Relaxed structures from a DFT study of atomic Cl adsorbed on Al-terminated θ-CuAl2(001)

They can include metastable forms and reference structures, such as a clean host or a free molecule. Learned potentials proposed many of the starting structures, and made any amorphous part.

A slab (Al64ClCu24), relaxed in rev-vdW-DF2 with the first 48 atoms held:
89
Lattice="12.0884 0 0 0 12.0884 0 0 0 22.5" pbc="T T F"
Al 3.979 0.957 6
Al 10.023 0.957 6
Al 0.957 2.065 6
Al 7.001 2.065 6
Al 5.088 3.979 6
Al 11.132 3.979 6
Al 2.065 5.088 6
Al 8.11 5.088 6
Al 3.979 7.001 6
Al 10.023 7.001 6
Al 0.957 8.11 6
Al 7.001 8.11 6
Al 5.088 10.023 6
Al 11.132 10.023 6
Al 2.065 11.132 6
Al 8.11 11.132 6
Cu 0 0 7.218
Cu 6.044 0 7.218
Cu 3.022 3.022 7.218
Cu 9.066 3.022 7.218
Cu 0 6.044 7.218
Cu 6.044 6.044 7.218
Cu 3.022 9.066 7.218
Cu 9.066 9.066 7.218
Al 2.065 0.957 8.435
Al 8.11 0.957 8.435
Al 5.088 2.065 8.435
Al 11.132 2.065 8.435
Al 0.957 3.979 8.435
Al 7.001 3.979 8.435
Al 3.979 5.088 8.435
Al 10.023 5.088 8.435
Al 2.065 7.001 8.435
Al 8.11 7.001 8.435
Al 5.088 8.11 8.435
Al 11.132 8.11 8.435
Al 0.957 10.023 8.435
Al 7.001 10.023 8.435
Al 3.979 11.132 8.435
Al 10.023 11.132 8.435
Cu 0 0 9.653
Cu 6.044 0 9.653
Cu 3.022 3.022 9.653
Cu 9.066 3.022 9.653
Cu 0 6.044 9.653
Cu 6.044 6.044 9.653
Cu 3.022 9.066 9.653
Cu 9.066 9.066 9.653
Al 3.97 0.946 10.819
Al 10.015 0.948 10.81
Al 0.943 2.079 10.813
Al 6.994 2.091 10.813
Al 5.104 3.981 10.815
Al 11.132 3.978 10.836
Al 2.074 5.096 10.81
Al 8.117 5.112 10.789
Al 3.968 6.99 10.806
Al 9.998 6.994 10.789
Al 0.931 8.116 10.813
Al 5.114 9.997 10.789
Al 11.129 10.006 10.815
Al 2.076 11.141 10.819
Al 8.121 11.142 10.807
Al 7.018 8.092 10.884
Cu 6.047 0.028 12.117
Cu 3.032 3.02 12.126
Cu 9.075 3.037 12.126
Cu 12.074 6.036 12.126
Cu 6.064 6.077 12.141
Cu 9.033 9.047 12.141
Cu 2.995 9.063 12.117
Cu 0.002 12.079 12.126
Al 9.866 5.244 13.025
Al 2.119 0.903 13.088
Al 8.155 0.933 13.09
Al 5.157 2.144 13.083
Al 11.169 2.089 13.1
Al 0.933 3.941 13.1
Al 7.013 4.01 13.122
Al 3.965 5.118 13.101
Al 2.09 6.955 13.09
Al 11.101 8.098 13.121
Al 5.083 8.171 13.088
Al 0.879 9.954 13.083
Al 6.939 10.028 13.088
Al 3.98 11.13 13.104
Al 9.992 11.145 13.1
Al 8.003 7.106 13.466
Cl 7.679 7.432 15.606

A slab (Al64ClCu24), relaxed in rev-vdW-DF2 with the first 48 atoms held:
89
Lattice="12.0884 0 0 0 12.0884 0 0 0 22.5" pbc="T T F"
Al 3.979 0.957 6
Al 10.023 0.957 6
Al 0.957 2.065 6
Al 7.001 2.065 6
Al 5.088 3.979 6
Al 11.132 3.979 6
Al 2.065 5.088 6
Al 8.11 5.088 6
Al 3.979 7.001 6
Al 10.023 7.001 6
Al 0.957 8.11 6
Al 7.001 8.11 6
Al 5.088 10.023 6
Al 11.132 10.023 6
Al 2.065 11.132 6
Al 8.11 11.132 6
Cu 0 0 7.218
Cu 6.044 0 7.218
Cu 3.022 3.022 7.218
Cu 9.066 3.022 7.218
Cu 0 6.044 7.218
Cu 6.044 6.044 7.218
Cu 3.022 9.066 7.218
Cu 9.066 9.066 7.218
Al 2.065 0.957 8.435
Al 8.11 0.957 8.435
Al 5.088 2.065 8.435
Al 11.132 2.065 8.435
Al 0.957 3.979 8.435
Al 7.001 3.979 8.435
Al 3.979 5.088 8.435
Al 10.023 5.088 8.435
Al 2.065 7.001 8.435
Al 8.11 7.001 8.435
Al 5.088 8.11 8.435
Al 11.132 8.11 8.435
Al 0.957 10.023 8.435
Al 7.001 10.023 8.435
Al 3.979 11.132 8.435
Al 10.023 11.132 8.435
Cu 0 0 9.653
Cu 6.044 0 9.653
Cu 3.022 3.022 9.653
Cu 9.066 3.022 9.653
Cu 0 6.044 9.653
Cu 6.044 6.044 9.653
Cu 3.022 9.066 9.653
Cu 9.066 9.066 9.653
Al 5.131 3.935 10.73
Al 0.913 8.154 10.73
Al 3.963 0.947 10.819
Al 10.011 0.944 10.809
Al 0.936 2.064 10.814
Al 7.006 2.06 10.826
Al 11.131 3.958 10.814
Al 8.12 5.104 10.819
Al 10.013 6.984 10.819
Al 7.002 8.13 10.814
Al 5.108 10.024 10.814
Al 11.126 10.028 10.826
Al 2.082 11.142 10.819
Al 8.122 11.144 10.809
Al 2.081 5.104 10.873
Al 3.963 6.985 10.873
Cu 6.044 0.02 12.123
Cu 2.992 3.02 12.128
Cu 9.047 3.022 12.123
Cu 12.087 6.014 12.128
Cu 6.046 6.074 12.128
Cu 3.052 9.068 12.128
Cu 9.086 9.066 12.124
Cu 0.001 12.069 12.123
Al 2.084 0.914 13.108
Al 8.14 0.927 13.106
Al 11.079 2.013 13.145
Al 5.1 2.107 13.097
Al 0.829 3.851 13.061
Al 6.96 3.966 13.097
Al 4.099 4.967 13.062
Al 9.98 5.106 13.108
Al 8.152 6.982 13.108
Al 1.944 7.122 13.062
Al 11.173 8.122 13.096
Al 5.214 8.237 13.06
Al 0.944 9.982 13.096
Al 7.053 10.075 13.144
Al 3.961 11.174 13.108
Al 9.993 11.162 13.106
Cl 3.021 6.044 14.897

A slab (Al64ClCu24), relaxed in rev-vdW-DF2 with the first 48 atoms held:
89
Lattice="12.0884 0 0 0 12.0884 0 0 0 22.5" pbc="T T F"
Al 3.979 0.957 6
Al 10.023 0.957 6
Al 0.957 2.065 6
Al 7.001 2.065 6
Al 5.088 3.979 6
Al 11.132 3.979 6
Al 2.065 5.088 6
Al 8.11 5.088 6
Al 3.979 7.001 6
Al 10.023 7.001 6
Al 0.957 8.11 6
Al 7.001 8.11 6
Al 5.088 10.023 6
Al 11.132 10.023 6
Al 2.065 11.132 6
Al 8.11 11.132 6
Cu 0 0 7.218
Cu 6.044 0 7.218
Cu 3.022 3.022 7.218
Cu 9.066 3.022 7.218
Cu 0 6.044 7.218
Cu 6.044 6.044 7.218
Cu 3.022 9.066 7.218
Cu 9.066 9.066 7.218
Al 2.065 0.957 8.435
Al 8.11 0.957 8.435
Al 5.088 2.065 8.435
Al 11.132 2.065 8.435
Al 0.957 3.979 8.435
Al 7.001 3.979 8.435
Al 3.979 5.088 8.435
Al 10.023 5.088 8.435
Al 2.065 7.001 8.435
Al 8.11 7.001 8.435
Al 5.088 8.11 8.435
Al 11.132 8.11 8.435
Al 0.957 10.023 8.435
Al 7.001 10.023 8.435
Al 3.979 11.132 8.435
Al 10.023 11.132 8.435
Cu 0 0 9.653
Cu 6.044 0 9.653
Cu 3.022 3.022 9.653
Cu 9.066 3.022 9.653
Cu 0 6.044 9.653
Cu 6.044 6.044 9.653
Cu 3.022 9.066 9.653
Cu 9.066 9.066 9.653
Al 3.97 0.949 10.81
Al 10.014 0.945 10.819
Al 0.95 2.091 10.812
Al 6.987 2.079 10.813
Al 5.088 3.978 10.838
Al 11.149 3.981 10.815
Al 2.072 5.113 10.788
Al 8.118 5.096 10.81
Al 3.954 6.994 10.786
Al 10.012 6.989 10.806
Al 6.975 8.116 10.813
Al 5.085 10.005 10.816
Al 11.158 9.996 10.788
Al 2.077 11.143 10.807
Al 8.12 11.14 10.82
Al 0.973 8.092 10.881
Cu 0.003 0.027 12.117
Cu 3.031 3.039 12.127
Cu 9.076 3.02 12.127
Cu 6.03 6.035 12.125
Cu 0.019 6.078 12.139
Cu 2.987 9.048 12.141
Cu 9.039 9.062 12.118
Cu 6.047 12.078 12.127
Al 3.818 5.252 13.023
Al 2.11 0.935 13.09
Al 8.165 0.901 13.086
Al 5.124 2.088 13.101
Al 11.202 2.143 13.082
Al 6.976 3.94 13.099
Al 0.967 4.012 13.121
Al 10.011 5.118 13.101
Al 8.135 6.954 13.089
Al 5.053 8.095 13.123
Al 11.125 8.168 13.091
Al 6.92 9.95 13.082
Al 0.891 10.027 13.087
Al 3.946 11.148 13.098
Al 10.025 11.129 13.103
Al 1.951 7.114 13.47
Cl 1.618 7.431 15.611
